Relaxed structures from a DFT study of these cases:
- a Ga vacancy with added H near the interface of amorphous HfO2 on amorphous InGa3Zn2O8
- a Ga vacancy near the interface of amorphous HfO2 on amorphous InGa3Zn2O8

They can include metastable forms and reference structures, such as a clean host or a free molecule. Learned potentials proposed many of the starting structures, and made any amorphous part.

A periodic cell (Ga29Hf40In10O160Zn20, charge -3), relaxed in r2SCAN:
259
Lattice="11 0 0 0 11 0 0 0 25.96" pbc="T T T"
O 6.273 8.389 0.023
Ga 0.836 4.833 0.191
O 0.621 1.334 0.375
Ga 1.8 9.342 0.539
O 4.407 5.834 0.623
O 4.31 0.013 0.658
O 0.515 8.038 0.806
O 3.453 8.489 0.879
Zn 4.82 1.922 1.025
O 10.26 5.821 0.952
In 9.723 2.416 1.096
O 7.69 9.97 1.323
O 1.827 5.481 1.661
Zn 7.287 0.833 1.756
O 7.116 5.77 1.797
Zn 7.047 7.935 1.799
In 9.774 9.805 1.82
O 1.028 10.354 1.914
Ga 1.409 1.285 2.128
Ga 4.504 9.764 2.076
O 3.168 2.024 2.166
O 6.307 2.493 2.224
Ga 0.535 6.753 2.26
O 8.987 7.757 2.298
O 0.595 3.026 2.377
In 3.515 6.727 2.401
O 9.347 0.858 2.504
Ga 8.895 5.608 2.535
O 8.925 3.715 2.564
Zn 2.63 3.828 2.693
Zn 6.009 4.382 2.752
O 5.235 8.058 2.847
O 5.763 10.991 3.024
O 1.757 7.832 3.109
O 4.231 4.886 3.371
O 3.327 10.162 3.439
O 10.602 5.797 3.546
Zn 4.081 0.989 3.69
Ga 1.51 9.627 3.708
Zn 7.855 2.693 3.804
Ga 0.154 4.057 3.891
O 10.331 9.605 3.925
O 1.192 0.745 4.037
O 8.195 6.036 4.294
O 1.895 4.281 4.535
In 9.072 7.932 4.484
Ga 6.76 10.659 4.518
In 10.132 0.725 4.562
Ga 5.473 7.863 4.709
O 7.126 8.888 4.655
O 6.546 3.73 4.801
O 3.511 6.906 4.864
O 8.055 0.999 4.962
O 10.207 2.951 5.023
O 3.713 1.965 5.237
Ga 3.446 5.062 5.168
Ga 7.288 5.196 5.629
O 1.631 9.303 5.564
O 5.959 6.45 5.742
O 5.919 0.285 6.008
In 1.949 1.158 6.002
Zn 5.125 2.906 6.103
Ga 2.814 8.049 6.121
O 4.626 8.724 6.286
O 9.778 7.87 6.39
O 10.883 0.289 6.545
Ga 10.509 3.382 6.82
O 4.119 4.519 6.792
Zn 0.053 9.252 6.754
Ga 7.533 1.113 6.899
Ga 4.793 10.383 7.123
O 10.671 5.126 7.219
O 1.143 2.612 7.255
O 8.043 5.13 7.308
Zn 5.754 7.301 7.427
O 3.071 10.98 7.386
O 6.411 2.458 7.457
O 9.191 2.28 7.589
Ga 9.195 6.615 7.668
O 2.144 7.49 7.713
O 8.44 10.676 7.687
O 7.487 7.683 8.199
Ga 9.999 0.586 8.278
Zn 0.922 5.958 8.367
O 5.846 10.424 8.584
Ga 4.331 4.688 8.729
O 0.436 9.854 8.665
Zn 1.972 2.57 8.907
In 7.797 3.535 8.883
O 4.673 6.688 8.875
Ga 7.541 9.45 8.884
Ga 2.246 10.299 8.918
O 10.403 7.03 8.986
O 3.917 2.865 9.104
Zn 5.534 1.571 9.162
Ga 2.98 7.416 9.441
O 6.077 4.618 9.52
O 2.521 5.493 9.534
O 7.403 1.561 9.645
O 3.579 9.207 9.564
O 2.037 0.742 9.982
Ga 10.746 8.56 9.957
O 10.055 1.07 10.093
O 9.038 9.321 10.072
In 6.506 6.607 10.188
O 6.517 8.923 10.496
O 8.889 3.814 10.638
O 1.465 7.876 10.586
O 1.478 3.139 10.671
Ga 4.963 9.943 10.676
O 4.926 0.77 10.815
Ga 8.34 1.032 11.079
Zn 0.568 0.328 11.16
In 3.373 2.033 11.233
O 8.211 6.824 11.223
Ga 2.018 4.923 11.308
In 10.595 3.171 11.613
O 0.225 5.216 11.666
Ga 8.086 8.655 11.658
O 3.638 4.06 11.758
O 5.094 6.734 11.805
O 0.1 9.566 11.866
Zn 7.981 4.098 12.307
O 8.192 10.597 12.279
O 4.619 9.461 12.412
Ga 4.844 5.13 12.528
Ga 1.125 8.052 12.478
O 7.827 2.046 12.573
O 10.869 1.35 12.738
O 2.193 6.391 12.823
O 2.759 0.914 12.889
O 6.341 4.332 13.18
Zn 5.725 8.063 13.155
Zn 10.03 10.449 13.295
O 10.634 7.381 13.43
O 7.599 8.294 13.431
O 1.194 3.577 13.502
Zn 3.441 10.212 13.605
O 9.487 4.277 13.681
Hf 0.214 5.438 13.706
Hf 7.337 0.865 14.119
Hf 1.458 1.771 14.125
O 2.091 8.669 14.065
O 4.216 5.252 14.367
Zn 8.931 7.451 14.499
Hf 3.121 6.937 14.677
O 5.65 2.057 14.766
O 4.891 7.941 14.946
O 0.363 10.75 14.939
O 8.767 10.68 14.868
Hf 5.601 4.04 15.095
O 8.436 2.182 15.345
O 1.583 5.701 15.299
O 5.952 10.618 15.282
O 3.001 2.45 15.505
O 3.136 10.662 15.486
O 9.992 5.951 15.57
O 7.205 5.1 15.682
Hf 9.017 4.156 15.761
O 0.429 2.039 15.878
Hf 9.853 0.825 16.123
Hf 4.514 0.979 16.124
Hf 1.468 9.489 16.084
O 7.907 7.882 16.162
Hf 6.122 8.861 16.373
O 2.627 7.712 16.588
O 10.911 8.111 16.686
O 10.874 4.093 16.982
Hf 0.585 6.191 16.975
Hf 1.785 2.981 17.129
O 5.318 3.999 17.104
O 10.088 10.384 17.532
O 5.891 1.232 17.625
O 5.42 7.209 17.554
O 8.39 4.282 17.716
Hf 9.075 8.506 17.727
Hf 6.78 5.641 17.812
O 9.433 1.818 17.919
O 3.429 1.884 17.912
O 4.873 9.738 17.89
O 7.434 9.722 17.893
O 2.074 10.142 17.853
O 2.099 4.846 17.969
Hf 3.619 8.111 18.392
O 0.977 1.841 18.627
O 8.181 6.862 18.688
Hf 5.221 2.851 18.819
Hf 10.008 3.645 18.859
O 10.698 5.774 18.86
O 1.609 7.557 18.994
Hf 6.346 10.946 19.201
Hf 10.009 0.427 19.277
Hf 2.6 0.51 19.312
O 6.038 4.776 19.461
O 10.076 8.446 19.546
O 3.787 6.472 19.652
O 6.865 2.103 19.811
Hf 1.727 5.652 19.863
O 4.569 0.938 19.994
O 3.199 9.445 20.08
O 8.296 10.809 20.132
O 0.724 10.796 20.186
O 0.662 3.946 20.325
O 8.817 4.529 20.251
O 4.125 3.456 20.441
Hf 9.417 6.505 20.417
O 9.79 2.098 20.488
Hf 0.914 8.779 20.501
O 6.087 9.746 20.937
O 2.31 1.623 21.15
Hf 4.688 5.345 21.175
O 0.352 6.802 21.246
Hf 7.577 3.271 21.279
O 8.008 7.683 21.317
Hf 0.509 2.339 21.513
O 2.597 5.59 21.705
Hf 8.05 9.621 21.809
Hf 4.311 9.063 21.852
O 10.21 9.481 21.925
Hf 4.16 2.03 22.003
O 6.597 4.909 21.99
O 5.247 7.194 22.024
O 2.228 8.443 22.143
O 6.181 2.152 22.508
O 9.103 5.718 22.469
O 4.179 10.982 22.515
O 4.199 3.998 22.914
O 8.642 2.841 22.961
Hf 7.216 6.659 22.96
Hf 1.579 6.751 23.047
O 0.416 3.49 23.132
O 0.38 0.938 23.226
O 7.199 8.685 23.52
O 8.63 10.761 23.489
Hf 10.617 10.151 23.729
Hf 9.588 4.406 23.911
O 0.259 8.192 23.949
O 3.128 1.722 24.017
O 4.247 8.96 23.99
O 3.083 6.387 24.324
Hf 7.074 2.196 24.405
O 0.281 5.789 24.519
O 5.792 5.959 24.462
Hf 1.228 2.181 24.648
Hf 3.899 10.88 24.562
O 6.049 0.309 24.663
Hf 4.109 4.506 24.814
O 8.45 6.484 24.767
O 1.9 10.29 24.944
O 7.988 3.906 25.113
Hf 7.472 9.969 25.166
Hf 4.619 7.468 25.315
O 5.396 3.009 25.406
Hf 10.148 7.346 25.403
O 10.637 3.487 25.527
O 2.293 3.827 25.453
O 9.574 9.407 25.508
O 8.2 1.252 25.867
Zn 7.086 5.414 25.895

A periodic cell (Ga29Hf40In10O160Zn20, charge +2, net moment 1 μB), relaxed in r2SCAN:
259
Lattice="11 0 0 0 11 0 0 0 25.96" pbc="T T T"
O 6.311 8.404 0.031
Ga 0.852 4.837 0.19
O 0.59 1.322 0.382
Ga 1.797 9.345 0.542
O 4.513 5.739 0.734
O 4.289 10.989 0.653
O 0.456 8.096 0.86
O 3.436 8.449 0.893
Zn 4.729 1.903 0.964
O 10.245 5.838 0.965
In 9.723 2.417 1.091
O 7.614 9.99 1.288
Zn 7.211 0.874 1.707
O 1.819 5.507 1.668
O 7.173 5.843 1.678
Zn 7.057 7.908 1.768
In 9.818 9.791 1.785
O 1.071 10.374 1.93
Ga 1.394 1.295 2.125
O 6.198 2.61 2.138
Zn 5.69 4.569 2.072
Ga 4.489 9.77 2.076
O 3.145 2.032 2.172
Ga 0.509 6.762 2.275
O 8.943 7.834 2.287
O 9.276 0.801 2.439
O 0.565 3.028 2.391
In 3.463 6.765 2.448
O 8.858 3.682 2.547
Ga 8.888 5.562 2.504
Zn 2.618 3.843 2.705
O 5.233 8.078 2.828
O 5.775 0.071 2.978
O 1.71 7.849 3.151
O 4.232 4.905 3.375
O 3.355 10.147 3.482
O 10.562 5.793 3.553
Zn 4.024 1.002 3.697
Zn 7.531 2.841 3.651
Ga 1.495 9.658 3.725
Ga 0.16 4.066 3.906
O 10.319 9.614 3.925
O 1.157 0.749 4.052
O 8.131 6.057 4.218
In 10.069 0.766 4.483
In 9.035 7.949 4.457
Ga 6.728 10.649 4.481
O 1.893 4.29 4.56
Ga 5.422 7.889 4.692
O 7.079 8.884 4.674
O 8.005 0.982 4.923
O 3.469 6.927 4.865
O 10.236 2.947 5.036
O 6.587 3.557 5.114
Ga 3.454 5.08 5.162
O 3.646 1.927 5.276
Ga 7.201 5.207 5.506
O 1.625 9.363 5.6
O 5.874 6.438 5.693
O 5.884 0.217 6.011
In 1.874 1.165 6.029
Zn 5.022 2.888 6.137
Ga 2.754 8.049 6.126
O 4.572 8.707 6.338
O 9.696 7.902 6.402
O 10.769 0.267 6.511
Zn 0.017 9.259 6.714
Ga 7.471 1.104 6.77
Ga 10.434 3.379 6.812
O 4.054 4.52 6.828
Ga 4.745 10.372 7.149
O 7.942 5.223 7.219
O 10.55 5.108 7.317
O 0.972 2.512 7.375
Zn 5.658 7.252 7.378
O 3.051 0.041 7.45
O 6.258 2.29 7.553
O 9.038 2.306 7.563
Ga 9.178 6.605 7.628
O 2.03 7.475 7.706
O 8.314 10.747 7.804
Ga 9.96 0.603 8.187
O 7.392 7.605 8.271
Zn 0.821 5.968 8.419
In 7.584 3.653 8.545
Ga 4.147 4.686 8.744
O 0.387 9.889 8.698
O 5.784 10.344 8.666
Ga 7.477 9.389 8.839
O 4.557 6.7 8.859
Ga 2.19 10.392 8.949
Zn 1.753 2.681 9.044
O 10.272 7.051 9.057
Zn 5.432 1.568 9.156
O 3.726 2.877 9.175
Ga 2.877 7.439 9.405
O 5.938 4.603 9.528
O 2.414 5.478 9.562
O 3.461 9.232 9.614
O 1.945 0.843 10.04
O 9.93 1.027 10.017
O 7.217 2.137 10.042
Ga 10.727 8.595 9.979
In 6.357 6.617 10.104
O 8.952 9.296 10.148
O 8.623 4.495 10.47
O 6.497 8.763 10.504
O 1.399 7.826 10.594
Ga 4.93 9.896 10.636
O 1.025 3.259 10.748
O 4.922 0.738 10.782
O 8.385 5.752 10.826
Ga 8.359 1.024 10.982
Zn 0.461 0.389 11.148
In 3.365 1.981 11.251
Ga 1.912 4.911 11.351
Zn 6.984 3.331 11.552
O 3.519 4.011 11.709
O 0.071 5.226 11.682
Ga 7.965 9.061 11.7
O 5.2 6.624 11.826
O 0.072 9.56 11.861
In 10.317 3.165 12.152
O 7.653 10.813 12.204
O 8.388 2.204 12.443
O 4.682 9.393 12.379
Ga 4.702 5.067 12.55
Ga 1.182 8.019 12.467
O 10.997 1.26 12.823
O 2.209 6.306 12.812
O 2.869 0.892 12.93
O 6.184 4.084 12.998
O 7.747 7.907 13.036
Zn 5.788 7.995 13.141
O 10.673 7.291 13.337
O 1.288 3.604 13.447
Zn 10.41 10.388 13.475
Zn 3.555 10.174 13.619
O 9.722 4.219 13.863
Hf 0.348 5.444 13.892
O 2.152 8.625 14.018
Hf 7.411 0.858 14.134
Hf 1.6 1.808 14.165
O 4.32 5.273 14.39
Zn 8.999 7.397 14.468
O 5.74 2.042 14.75
Hf 3.228 6.967 14.718
O 8.932 10.694 14.695
O 5.005 7.957 14.908
O 0.561 10.797 15.032
Hf 5.727 4.034 15.091
O 8.484 2.157 15.342
O 6.167 10.627 15.259
O 1.721 5.704 15.388
O 3.069 2.431 15.515
O 3.323 10.58 15.503
O 7.319 5.089 15.616
O 10.104 5.973 15.619
O 0.446 2.141 15.827
Hf 9.135 4.125 15.833
O 8.019 8.003 16.022
Hf 9.948 0.851 16.112
Hf 4.601 0.988 16.137
Hf 1.597 9.475 16.164
Hf 6.197 8.867 16.419
O 2.78 7.735 16.592
O 0.042 8.122 16.691
O 10.964 4.126 17.043
O 5.399 3.957 17.067
Hf 0.697 6.21 17.087
Hf 1.846 2.995 17.167
O 5.517 7.185 17.532
O 10.129 10.386 17.491
O 5.958 1.208 17.621
O 8.437 4.257 17.739
Hf 9.158 8.494 17.701
Hf 6.844 5.6 17.839
O 9.526 1.83 17.884
O 3.5 1.87 17.902
O 4.953 9.719 17.913
O 7.504 9.676 17.904
O 2.139 10.156 17.886
O 2.191 4.833 18.021
Hf 3.72 8.074 18.443
O 1.046 1.835 18.61
O 8.26 6.851 18.626
Hf 5.274 2.829 18.829
Hf 10.075 3.644 18.904
O 10.766 5.765 18.904
O 1.68 7.514 18.968
Hf 6.407 10.929 19.212
Hf 10.069 0.416 19.256
Hf 2.666 0.52 19.336
O 6.097 4.742 19.466
O 10.15 8.444 19.522
O 3.863 6.449 19.674
O 6.918 2.08 19.807
Hf 1.793 5.624 19.925
O 4.625 0.936 20.002
O 3.256 9.416 20.084
O 8.358 10.801 20.111
O 0.772 10.789 20.181
O 8.865 4.535 20.262
O 4.163 3.447 20.437
O 0.723 3.924 20.351
Hf 9.475 6.511 20.429
O 9.847 2.086 20.462
Hf 0.979 8.774 20.496
O 6.133 9.743 20.929
O 2.349 1.609 21.152
Hf 4.743 5.321 21.197
Hf 7.619 3.264 21.267
O 0.414 6.805 21.262
O 8.047 7.683 21.293
Hf 0.544 2.302 21.534
O 2.663 5.61 21.757
Hf 8.101 9.626 21.785
Hf 4.365 9.046 21.859
O 10.258 9.47 21.929
Hf 4.193 2.011 22.001
O 6.641 4.898 22.004
O 5.296 7.181 22.02
O 2.276 8.45 22.159
O 6.212 2.152 22.498
O 9.151 5.727 22.467
O 4.205 10.96 22.518
O 8.687 2.816 22.935
O 4.23 3.974 22.908
Hf 7.243 6.671 22.927
O 0.461 3.478 23.142
Hf 1.617 6.774 23.075
O 0.414 0.935 23.232
O 7.193 8.706 23.482
O 8.654 10.777 23.474
Hf 10.653 10.151 23.732
Hf 9.648 4.377 23.867
O 3.153 1.717 24.028
O 0.306 8.204 23.98
O 4.293 8.922 24.019
Hf 7.075 2.199 24.376
O 3.093 6.373 24.422
O 0.304 5.795 24.531
O 5.787 5.968 24.465
Hf 3.898 10.861 24.548
O 6.046 0.32 24.652
Hf 1.249 2.174 24.668
O 8.459 6.559 24.73
Hf 4.118 4.477 24.788
O 1.904 10.286 24.945
O 8.033 3.892 25.079
Hf 7.48 9.979 25.085
Hf 4.624 7.447 25.341
O 5.413 3.008 25.397
Hf 10.162 7.349 25.398
O 10.655 3.494 25.534
O 2.317 3.814 25.481
O 9.565 9.426 25.51
Zn 7.184 5.447 25.783
O 8.149 1.235 25.911

A periodic cell (Ga29Hf40In10O160Zn20, charge +1, net moment 2 μB), relaxed in r2SCAN:
259
Lattice="11 0 0 0 11 0 0 0 25.96" pbc="T T T"
O 6.284 8.389 0.008
Ga 0.852 4.835 0.184
O 0.596 1.322 0.376
Ga 1.793 9.342 0.537
O 4.502 5.731 0.729
O 4.279 10.984 0.656
O 0.478 8.072 0.838
O 3.43 8.445 0.892
Zn 4.741 1.891 0.97
O 10.249 5.826 0.951
In 9.718 2.425 1.085
O 7.645 9.966 1.31
Zn 7.236 0.852 1.709
O 1.816 5.501 1.667
O 7.162 5.849 1.677
Zn 7.063 7.94 1.754
In 9.79 9.801 1.788
O 1.049 10.365 1.921
Ga 1.388 1.29 2.119
O 6.199 2.608 2.14
Zn 5.689 4.567 2.067
Ga 4.484 9.763 2.077
O 3.141 2.026 2.17
Ga 0.5 6.758 2.266
O 8.969 7.795 2.284
O 9.296 0.83 2.447
O 0.566 3.028 2.384
In 3.455 6.761 2.444
O 8.859 3.696 2.541
Ga 8.88 5.578 2.496
Zn 2.613 3.838 2.697
O 5.223 8.072 2.827
O 5.761 0.061 2.982
O 1.7 7.842 3.147
O 4.228 4.9 3.37
O 10.561 5.791 3.549
O 3.338 10.143 3.474
Zn 7.533 2.842 3.639
Zn 4.024 0.995 3.69
Ga 1.483 9.65 3.713
Ga 0.151 4.064 3.896
O 10.302 9.616 3.924
O 1.153 0.743 4.042
O 8.129 6.047 4.222
In 9.031 7.941 4.447
In 10.065 0.771 4.478
Ga 6.725 10.645 4.476
O 1.887 4.282 4.553
Ga 5.422 7.883 4.686
O 7.077 8.878 4.667
O 8.001 0.974 4.922
O 3.46 6.922 4.862
O 10.225 2.947 5.028
O 6.594 3.541 5.119
Ga 3.448 5.073 5.154
O 3.652 1.913 5.276
Ga 7.196 5.198 5.504
O 1.608 9.347 5.585
O 5.866 6.428 5.682
O 5.885 0.21 6.011
In 1.876 1.145 6.014
Zn 5.021 2.88 6.141
Ga 2.75 8.049 6.119
O 4.573 8.7 6.333
O 9.681 7.892 6.394
O 10.767 0.267 6.504
Zn 0.002 9.247 6.698
Ga 7.469 1.105 6.766
Ga 10.433 3.369 6.804
O 4.057 4.516 6.816
Ga 4.743 10.369 7.145
O 7.924 5.228 7.222
O 0.993 2.523 7.335
O 10.534 5.101 7.307
Zn 5.638 7.232 7.37
O 3.032 10.992 7.419
O 6.26 2.285 7.561
O 9.038 2.301 7.563
Ga 9.165 6.602 7.625
O 2.024 7.48 7.701
O 8.307 10.741 7.793
Ga 9.959 0.579 8.181
O 7.367 7.615 8.262
Zn 0.809 5.966 8.398
In 7.58 3.655 8.549
Ga 4.138 4.666 8.739
O 0.36 9.85 8.664
O 5.776 10.383 8.67
Ga 7.463 9.397 8.838
O 4.541 6.674 8.851
Ga 2.179 10.304 8.912
Zn 1.761 2.586 9.01
O 3.749 2.848 9.136
O 10.26 7.043 9.053
Zn 5.427 1.588 9.18
Ga 2.865 7.405 9.409
O 5.934 4.607 9.52
O 2.384 5.455 9.534
O 3.487 9.187 9.586
O 1.97 0.732 10.002
O 9.946 1.023 10
Ga 10.717 8.587 9.982
O 7.212 2.152 10.062
In 6.343 6.627 10.09
O 8.941 9.296 10.137
O 8.621 4.53 10.445
O 6.483 8.786 10.496
O 1.398 7.834 10.589
Ga 4.912 9.919 10.621
O 4.875 0.76 10.79
O 1.226 3.08 10.781
O 8.369 5.781 10.803
Ga 8.391 1.059 10.984
Zn 0.487 0.406 11.143
In 3.278 2.014 11.236
Ga 1.855 4.842 11.313
Zn 7.033 3.359 11.587
O 3.534 4.065 11.67
Ga 7.952 9.094 11.69
O 0.102 5.204 11.773
O 5.22 6.657 11.83
O 0.066 9.565 11.832
In 10.422 3.19 12.158
O 7.658 10.85 12.195
O 8.454 2.241 12.431
O 4.697 9.429 12.379
Ga 4.698 5.098 12.54
Ga 1.189 8.039 12.475
O 0.033 1.252 12.836
O 2.216 6.366 12.84
O 2.909 0.917 12.95
O 6.178 4.11 13.005
O 7.751 7.952 13.04
Zn 5.795 8.019 13.146
O 1.314 3.601 13.524
O 10.711 7.421 13.474
Zn 10.42 10.369 13.467
Zn 3.562 10.197 13.626
O 9.733 4.229 13.88
Hf 0.329 5.5 13.858
O 2.183 8.682 14.019
Hf 7.428 0.868 14.136
Hf 1.633 1.809 14.192
O 4.313 5.3 14.381
Zn 9.021 7.492 14.483
Hf 3.211 6.983 14.704
O 8.932 10.689 14.691
O 5.767 2.056 14.751
O 5.004 7.982 14.903
O 0.536 10.765 15.036
Hf 5.693 4.043 15.093
O 8.515 2.156 15.341
O 6.173 10.641 15.262
O 1.708 5.738 15.383
O 3.12 2.477 15.527
O 3.311 10.629 15.512
O 7.288 5.092 15.626
O 10.077 5.994 15.646
Hf 9.12 4.155 15.818
O 0.515 2.072 15.887
O 8.008 8.018 16.03
Hf 9.956 0.843 16.116
Hf 4.614 1.011 16.139
Hf 1.599 9.477 16.164
Hf 6.186 8.876 16.421
O 2.787 7.758 16.594
O 0.04 8.133 16.713
O 10.958 4.11 17.024
O 5.387 3.954 17.075
Hf 0.673 6.207 17.069
Hf 1.863 2.999 17.183
O 5.513 7.189 17.531
O 10.101 10.387 17.506
O 5.967 1.211 17.631
O 8.43 4.257 17.741
Hf 9.151 8.493 17.711
Hf 6.837 5.599 17.836
O 9.536 1.827 17.892
O 3.506 1.865 17.911
O 4.944 9.725 17.916
O 7.492 9.671 17.92
O 2.124 10.173 17.889
O 2.179 4.846 18.019
Hf 3.714 8.079 18.444
O 1.06 1.861 18.65
O 8.25 6.849 18.63
Hf 5.279 2.83 18.837
Hf 10.072 3.644 18.894
O 10.757 5.765 18.899
O 1.677 7.527 18.979
Hf 6.403 10.928 19.222
Hf 10.057 0.417 19.269
Hf 2.663 0.522 19.343
O 6.088 4.747 19.466
O 10.14 8.443 19.53
O 3.86 6.451 19.672
O 6.921 2.084 19.814
Hf 1.785 5.634 19.92
O 4.628 0.937 20.009
O 3.253 9.424 20.087
O 8.35 10.804 20.124
O 0.765 10.794 20.189
O 8.861 4.533 20.259
O 4.161 3.444 20.439
O 0.714 3.938 20.358
Hf 9.468 6.506 20.43
O 9.839 2.091 20.469
Hf 0.971 8.777 20.501
O 6.128 9.738 20.933
O 2.354 1.604 21.166
Hf 4.739 5.319 21.194
Hf 7.626 3.26 21.275
O 0.406 6.804 21.261
O 8.043 7.68 21.299
Hf 0.549 2.306 21.525
O 2.66 5.608 21.75
Hf 8.094 9.622 21.799
Hf 4.36 9.043 21.863
O 10.249 9.471 21.93
Hf 4.201 2.008 22.007
O 6.639 4.894 22.001
O 5.291 7.179 22.02
O 2.272 8.447 22.154
O 6.218 2.145 22.503
O 9.145 5.721 22.467
O 4.213 10.958 22.522
O 8.693 2.809 22.941
O 4.229 3.971 22.906
Hf 7.237 6.669 22.933
O 0.465 3.475 23.136
Hf 1.615 6.768 23.073
O 0.41 0.933 23.227
O 7.19 8.703 23.486
O 8.649 10.769 23.485
Hf 10.646 10.152 23.734
Hf 9.648 4.375 23.867
O 3.158 1.713 24.03
O 0.304 8.201 23.97
O 4.274 8.916 24.015
Hf 7.085 2.194 24.388
O 3.086 6.358 24.412
O 0.301 5.79 24.521
O 5.78 5.957 24.46
Hf 3.902 10.856 24.552
O 6.048 0.311 24.67
Hf 1.251 2.168 24.662
O 8.456 6.564 24.729
Hf 4.12 4.471 24.788
O 1.902 10.288 24.942
O 8.03 3.903 25.072
Hf 7.476 9.964 25.117
Hf 4.618 7.443 25.341
O 5.414 3.002 25.4
Hf 10.165 7.348 25.393
O 10.657 3.489 25.526
O 2.315 3.81 25.479
O 9.572 9.418 25.507
Zn 7.18 5.455 25.784
O 8.167 1.247 25.9
